Relaxed point defects in Sc3Zr4Pd4 (I4/mmm)

Each is one defect in a periodic cell, named by the atoms that it adds and removes. Nearby atoms may have rearranged, and its site needn't be the most stable one. Unless it was free, the lattice is the bulk crystal's, which may come from another functional.

One interstitial H atom (HPd20Sc15Zr20, net moment 6.9 μB), relaxed in r2SCAN with the lattice free:
56
Lattice="6.6409 3.3205 0 9.9614 -3.3205 0 -24.9034 8.3012 -19.6468" pbc="T T T"
Pd -19.924 6.641 -18.039
Pd -16.6 6.642 -18.038
Pd -13.281 6.639 -18.033
Pd -9.963 6.636 -18.038
Pd -16.6 9.957 -18.039
Zr -11.621 4.979 -16.305
Zr -8.301 4.979 -16.305
Zr -14.942 8.299 -16.305
Zr -11.621 8.301 -16.297
Zr -8.301 8.297 -16.297
Zr -9.965 3.325 -14.256
Zr -16.603 6.638 -14.254
Zr -13.281 6.639 -14.262
Zr -9.959 6.64 -14.254
Zr -6.636 6.632 -14.256
Pd -14.909 4.978 -12.593
Pd -1.693 4.98 -12.593
Pd -11.623 4.983 -12.545
Pd -8.301 4.979 -12.539
Pd -4.978 4.975 -12.545
Sc -6.641 3.312 -10.95
Sc 0.001 3.326 -10.95
Sc -3.32 3.319 -10.941
Sc -6.64 6.639 -10.941
Sc -3.321 6.639 -10.941
H 0 4.979 -9.827
Sc -1.66 1.658 -8.714
Sc -8.301 4.979 -8.713
Sc -4.981 4.979 -8.714
Sc -1.653 4.978 -8.704
Sc 1.654 4.979 -8.704
Pd 0.004 0 -7.109
Pd -3.32 3.319 -7.116
Pd 0 3.286 -7.061
Pd 3.317 3.317 -7.109
Pd -6.64 3.351 -7.061
Zr -4.981 1.66 -5.4
Zr -1.666 1.654 -5.399
Zr 1.661 1.658 -5.393
Zr 4.988 1.662 -5.399
Zr 8.302 1.657 -5.4
Zr 3.323 -0.002 -3.357
Zr -0.002 3.319 -3.357
Zr 6.641 -0.002 -3.349
Zr 3.321 3.319 -3.35
Zr 6.641 3.319 -3.35
Pd 8.3 -1.664 -1.616
Pd 1.661 1.658 -1.622
Pd 4.983 1.66 -1.616
Pd 8.299 1.66 -1.616
Pd 11.625 1.656 -1.616
Sc 3.32 -0.001 -0.008
Sc 6.641 -0.002 -0.004
Sc 9.962 -0.002 -0.008
Sc 13.282 -0.002 0
Sc 6.642 3.319 0
